Relaxed surfaces of CaAl2Si2 (P-3m1)

Miller indices refer to the conventional cell with roughly a = 4.1 Å, c = 7.1 Å. A slab's termination, or an adsorbate's site, needn't be the most stable one. Unless it was free, the lattice is the bulk crystal's, which may come from another functional.

A (10-11) slab with N added as an adsorbate (12 Al, 6 Ca, 1 N and 12 Si atoms), relaxed in RPBE with the first 18 atoms held:
31
Lattice="2.0923 8.0474 0 -8.3694 0 0 0 0 23.4056" pbc="T T F"
Al -6.277 1.887 6.623
Al -2.092 1.887 6.623
Si -4.185 0.614 6.903
Si 0 0.614 6.903
Si -6.277 4.201 7.331
Si -2.092 4.201 7.331
Ca -4.185 6.449 7.254
Ca 0 6.449 7.254
Al -4.185 3.032 8.237
Al 0 3.032 8.237
Al -4.185 0.243 9.453
Al 0 0.243 9.453
Si -4.185 7.057 10.191
Si 0 7.057 10.191
Ca -6.277 4.783 10.453
Ca -2.092 4.783 10.453
Si -4.185 2.51 10.715
Si 0 2.51 10.715
Al -6.256 1.303 11.449
Al -2.066 1.255 11.428
Al 0.032 6.486 12.617
Al -3.976 6.703 12.689
N 1.287 5.135 12.799
Ca 0.216 3.224 13.588
Si -2.042 5.397 13.606
Ca -3.872 3.008 13.742
Si -1.833 0.754 13.929
Si -6.068 1.005 14.023
Si -5.779 5.291 13.95
Al -1.909 7.705 14.324
Al -5.955 7.698 14.522

A (10-11) slab with N added as an adsorbate (12 Al, 6 Ca, 1 N and 12 Si atoms), relaxed in RPBE with the first 18 atoms held:
31
Lattice="2.0923 8.0474 0 -8.3694 0 0 0 0 23.4056" pbc="T T F"
Al -6.277 1.887 6.623
Al -2.092 1.887 6.623
Si -4.185 0.614 6.903
Si 0 0.614 6.903
Si -6.277 4.201 7.331
Si -2.092 4.201 7.331
Ca -4.185 6.449 7.254
Ca 0 6.449 7.254
Al -4.185 3.032 8.237
Al 0 3.032 8.237
Al -4.185 0.243 9.453
Al 0 0.243 9.453
Si -4.185 7.057 10.191
Si 0 7.057 10.191
Ca -6.277 4.783 10.453
Ca -2.092 4.783 10.453
Si -4.185 2.51 10.715
Si 0 2.51 10.715
Al -2.082 1.262 11.439
Al -6.291 1.315 11.472
Al -4.175 6.522 12.674
Al 0.034 6.55 12.674
Si -6.257 5.257 13.504
Ca -0.045 3.181 13.653
Si -2.092 5.479 13.654
Si -1.877 0.859 13.937
Ca -4.141 3.021 13.875
Si -6.373 0.87 13.988
Al -6.223 7.501 14.383
Al -1.836 7.731 14.589
N -4.968 1.129 14.951

A (10-11) slab with H added as an adsorbate (12 Al, 6 Ca, 1 H and 12 Si atoms), relaxed in RPBE with the first 18 atoms held:
31
Lattice="2.0923 8.0474 0 -8.3694 0 0 0 0 23.4056" pbc="T T F"
Al -6.277 1.887 6.623
Al -2.092 1.887 6.623
Si -4.185 0.614 6.903
Si 0 0.614 6.903
Si -6.277 4.201 7.331
Si -2.092 4.201 7.331
Ca -4.185 6.449 7.254
Ca 0 6.449 7.254
Al -4.185 3.032 8.237
Al 0 3.032 8.237
Al -4.185 0.243 9.453
Al 0 0.243 9.453
Si -4.185 7.057 10.191
Si 0 7.057 10.191
Ca -6.277 4.783 10.453
Ca -2.092 4.783 10.453
Si -4.185 2.51 10.715
Si 0 2.51 10.715
Al -6.277 1.269 11.487
Al -2.093 1.269 11.486
Al -4.236 6.571 12.682
Al 0.056 6.573 12.684
Si -6.271 5.341 13.532
Si -2.094 5.393 13.547
Ca -4.198 3.088 13.708
Ca 0.013 3.126 13.7
Si -6.339 0.847 13.984
Si -2.029 0.855 13.985
Al -2.091 7.716 14.28
Al -6.278 7.53 14.825
H -6.279 7.481 16.435

A (10-11) slab with H added as an adsorbate (12 Al, 6 Ca, 1 H and 12 Si atoms), relaxed in RPBE with the first 18 atoms held:
31
Lattice="2.0923 8.0474 0 -8.3694 0 0 0 0 23.4056" pbc="T T F"
Al -6.277 1.887 6.623
Al -2.092 1.887 6.623
Si -4.185 0.614 6.903
Si 0 0.614 6.903
Si -6.277 4.201 7.331
Si -2.092 4.201 7.331
Ca -4.185 6.449 7.254
Ca 0 6.449 7.254
Al -4.185 3.032 8.237
Al 0 3.032 8.237
Al -4.185 0.243 9.453
Al 0 0.243 9.453
Si -4.185 7.057 10.191
Si 0 7.057 10.191
Ca -6.277 4.783 10.453
Ca -2.092 4.783 10.453
Si -4.185 2.51 10.715
Si 0 2.51 10.715
Al -6.274 1.296 11.435
Al -2.095 1.301 11.443
Al -4.292 6.625 12.679
Al 0.115 6.622 12.676
Si -2.087 5.515 13.373
Ca -4.192 3.165 13.599
Ca 0.016 3.179 13.589
Si -6.274 5.409 13.651
Si -6.314 0.982 13.997
Si -2.049 1.003 14.01
Al -2.085 7.915 14.06
Al -6.276 7.74 14.38
H -2.065 4.787 14.742

A (10-11) slab with OH added as an adsorbate (12 Al, 6 Ca, 1 H, 1 O and 12 Si atoms), relaxed in RPBE with the first 18 atoms held:
32
Lattice="2.0923 8.0474 0 -8.3694 0 0 0 0 23.4056" pbc="T T F"
Al -6.277 1.887 6.623
Al -2.092 1.887 6.623
Si -4.185 0.614 6.903
Si 0 0.614 6.903
Si -6.277 4.201 7.331
Si -2.092 4.201 7.331
Ca -4.185 6.449 7.254
Ca 0 6.449 7.254
Al -4.185 3.032 8.237
Al 0 3.032 8.237
Al -4.185 0.243 9.453
Al 0 0.243 9.453
Si -4.185 7.057 10.191
Si 0 7.057 10.191
Ca -6.277 4.783 10.453
Ca -2.092 4.783 10.453
Si -4.185 2.51 10.715
Si 0 2.51 10.715
Al -6.276 1.267 11.49
Al -2.093 1.268 11.49
Al -4.13 6.57 12.684
Al -0.045 6.571 12.682
Si -2.084 5.334 13.526
Si -6.277 5.386 13.548
Ca -4.173 3.115 13.693
Ca -0.008 3.078 13.707
Si -6.203 0.84 13.991
Si -2.153 0.836 13.989
Al -6.271 7.706 14.284
Al -2.087 7.481 14.833
O -2.085 7.263 16.569
H -2.119 8.03 17.157

A (10-11) slab with OH added as an adsorbate (12 Al, 6 Ca, 1 H, 1 O and 12 Si atoms), relaxed in RPBE with the first 18 atoms held:
32
Lattice="2.0923 8.0474 0 -8.3694 0 0 0 0 23.4056" pbc="T T F"
Al -6.277 1.887 6.623
Al -2.092 1.887 6.623
Si -4.185 0.614 6.903
Si 0 0.614 6.903
Si -6.277 4.201 7.331
Si -2.092 4.201 7.331
Ca -4.185 6.449 7.254
Ca 0 6.449 7.254
Al -4.185 3.032 8.237
Al 0 3.032 8.237
Al -4.185 0.243 9.453
Al 0 0.243 9.453
Si -4.185 7.057 10.191
Si 0 7.057 10.191
Ca -6.277 4.783 10.453
Ca -2.092 4.783 10.453
Si -4.185 2.51 10.715
Si 0 2.51 10.715
Al -6.272 1.288 11.43
Al -2.097 1.29 11.449
Al -4.117 6.573 12.669
Al -0.064 6.591 12.668
Si -6.283 5.471 13.416
Si -2.082 5.346 13.615
Ca -4.233 3.105 13.678
Ca 0.044 3.099 13.677
Si -6.262 0.845 13.945
Si -2.11 0.924 13.994
Al -6.292 7.742 14.336
Al -2.081 7.67 14.349
O -6.294 4.196 14.772
H -6.297 4.65 15.637

A (10-11) slab with F added as an adsorbate (12 Al, 6 Ca, 1 F and 12 Si atoms), relaxed in r2SCAN with the first 16 atoms held:
31
Lattice="2.0693 7.954 0 -8.2773 0 0 0 0 23.3098" pbc="T T F"
Al -6.208 1.869 6.618
Al -2.069 1.869 6.618
Si -4.139 0.612 6.908
Si 0 0.612 6.908
Ca -4.139 6.374 7.229
Ca 0 6.374 7.229
Si -6.208 4.154 7.33
Si -2.069 4.154 7.33
Al -4.139 2.99 8.205
Al 0 2.99 8.205
Al -4.139 0.234 9.428
Al 0 0.234 9.428
Si -4.139 6.966 10.15
Si 0 6.966 10.15
Ca -6.208 4.724 10.405
Ca -2.069 4.724 10.405
Si -4.139 2.475 10.663
Si 0 2.474 10.667
Al -6.206 1.248 11.423
Al -2.07 1.249 11.423
Al -4.093 6.484 12.619
Al -0.045 6.484 12.617
Si -2.066 5.271 13.441
Si -6.209 5.313 13.456
Ca -4.129 3.07 13.649
Ca -0.01 3.045 13.652
Si -6.156 0.83 13.891
Si -2.121 0.823 13.889
Al -6.207 7.602 14.206
Al -2.069 7.438 14.68
F -2.068 7.375 16.345

A (10-11) slab (12 Al, 6 Ca and 12 Si atoms), relaxed in r2SCAN with the first 16 atoms held:
30
Lattice="2.0693 7.954 0 -8.2773 0 0 0 0 23.3098" pbc="T T F"
Al -6.208 1.869 6.618
Al -2.069 1.869 6.618
Si -4.139 0.612 6.908
Si 0 0.612 6.908
Ca -4.139 6.374 7.229
Ca 0 6.374 7.229
Si -6.208 4.154 7.33
Si -2.069 4.154 7.33
Al -4.139 2.99 8.205
Al 0 2.99 8.205
Al -4.139 0.234 9.428
Al 0 0.234 9.428
Si -4.139 6.966 10.15
Si 0 6.966 10.15
Ca -6.208 4.724 10.405
Ca -2.069 4.724 10.405
Si -4.138 2.483 10.66
Si 0 2.483 10.66
Al -6.208 1.262 11.382
Al -2.07 1.26 11.38
Al -4.14 6.453 12.603
Al 0 6.452 12.601
Si -6.209 5.291 13.479
Si -2.07 5.296 13.483
Ca -4.14 3.074 13.583
Ca 0 3.076 13.582
Si -6.21 0.882 13.902
Si -2.069 0.883 13.9
Al -6.209 7.573 14.191
Al -2.069 7.582 14.187
